Relaxed structures: Cs2GeF2Cl4

In Cs2GeF2Cl4, a fraction x of the Cl atoms was replaced by Br. Every composition used one cell of 9 atoms with 4 of these sites, and the atoms and the lattice relaxed.

Cs2GeF2Cl4 (I4/mmm), relaxed in HSE06 (VASP):
{"group": "I4/mmm", "cell": {"a": 7.18, "c": 10.317}, "sites": [["Cl", "8h", 0.2268, 0.2268, 0], ["Cs", "4d", 0, 0.5, 0.25], ["F", "4e", 0, 0, 0.1746], ["Ge", "2a", 0, 0, 0]]}

Cs2GeF2Cl4 (I4/mmm), relaxed in PBEsol (GPAW):
{"group": "I4/mmm", "cell": {"a": 6.97, "c": 10.16}, "sites": [["Cl", "8h", 0.2339, 0.2339, 0], ["Cs", "4d", 0, 0.5, 0.25], ["F", "4e", 0, 0, 0.1797], ["Ge", "2a", 0, 0, 0]]}

Cs2GeF2Cl4 (I4/mmm), relaxed in r2SCAN (VASP):
{"group": "I4/mmm", "cell": {"a": 7.002, "c": 10.339}, "sites": [["Cl", "8h", 0.2328, 0.2328, 0], ["Cs", "4d", 0, 0.5, 0.25], ["F", "4e", 0, 0, 0.1756], ["Ge", "2a", 0, 0, 0]]}

Cs2GeF2BrCl3 (Fmm2), relaxed in PBEsol (GPAW):
{"group": "Fmm2", "cell": {"a": 10.187, "b": 10.223, "c": 9.826}, "sites": [["Br", "4a", 0, 0, 0.2498], ["Cl", "4a", 0, 0, 0.7634], ["Cl", "8d", 0.2269, 0, 0.9982], ["Cs", "8b", 0.25, 0.25, 0.2482], ["F", "8c", 0, 0.1785, 0.9983], ["Ge", "4a", 0, 0, 0.9972]]}

Cs2GeF2BrCl3 (Fmm2), relaxed in r2SCAN (VASP):
{"group": "Fmm2", "cell": {"a": 10.28, "b": 10.391, "c": 9.853}, "sites": [["Br", "4a", 0, 0, 0.2496], ["Cl", "4a", 0, 0, 0.7637], ["Cl", "8d", 0.2246, 0, 0.9984], ["Cs", "8b", 0.25, 0.25, 0.2484], ["F", "8c", 0, 0.1746, 0.9981], ["Ge", "4a", 0, 0, 0.9969]]}

Cs2GeF2Br2Cl2 (Fmmm), relaxed in PBEsol (GPAW):
{"group": "Fmmm", "cell": {"a": 9.794, "b": 10.284, "c": 10.434}, "sites": [["Br", "8g", 0.2474, 0, 0.5], ["Cl", "8i", 0, 0, 0.222], ["Cs", "8f", 0.25, 0.25, 0.25], ["F", "8h", 0, 0.1775, 0], ["Ge", "4a", 0, 0, 0]]}

Cs2GeF2Br2Cl2 (Fmmm), relaxed in r2SCAN (VASP):
{"group": "Fmmm", "cell": {"a": 9.803, "b": 10.452, "c": 10.562}, "sites": [["Br", "8g", 0.2468, 0, 0.5], ["Cl", "8i", 0, 0, 0.2189], ["Cs", "8f", 0.25, 0.25, 0.25], ["F", "8h", 0, 0.1735, 0], ["Ge", "4a", 0, 0, 0]]}

Cs2GeF2Br3Cl (Fmm2), unstable to distortion according to a learned potential, relaxed in PBEsol (GPAW):
{"group": "Fmm2", "cell": {"a": 10.168, "b": 10.345, "c": 10.439}, "sites": [["Br", "4a", 0, 0, 0.2357], ["Br", "8d", 0.2439, 0, 0.9985], ["Cl", "4a", 0, 0, 0.7758], ["Cs", "8b", 0.25, 0.25, 0.2496], ["F", "8c", 0, 0.1763, 0.9977], ["Ge", "4a", 0, 0, 0.9969]]}

Cs2GeF2Br3Cl (Fmm2), unstable to distortion according to a learned potential, relaxed in r2SCAN (VASP):
{"group": "Fmm2", "cell": {"a": 10.238, "b": 10.498, "c": 10.567}, "sites": [["Br", "4a", 0, 0, 0.2329], ["Br", "8d", 0.2429, 0, 0.9987], ["Cl", "4a", 0, 0, 0.7785], ["Cs", "8b", 0.25, 0.25, 0.2499], ["F", "8c", 0, 0.1725, 0.9974], ["Ge", "4a", 0, 0, 0.9966]]}

Cs2GeF2Br4 (I4/mmm), unstable to distortion according to a learned potential, relaxed in PBEsol (GPAW):
{"group": "I4/mmm", "cell": {"a": 7.38, "c": 10.402}, "sites": [["Br", "8h", 0.2381, 0.2381, 0], ["Cs", "4d", 0, 0.5, 0.25], ["F", "4e", 0, 0, 0.1753], ["Ge", "2a", 0, 0, 0]]}

Cs2GeF2Br4 (I4/mmm), unstable to distortion according to a learned potential, relaxed in r2SCAN (VASP):
{"group": "I4/mmm", "cell": {"a": 7.462, "c": 10.543}, "sites": [["Br", "8h", 0.2359, 0.2359, 0], ["Cs", "4d", 0, 0.5, 0.25], ["F", "4e", 0, 0, 0.1717], ["Ge", "2a", 0, 0, 0]]}
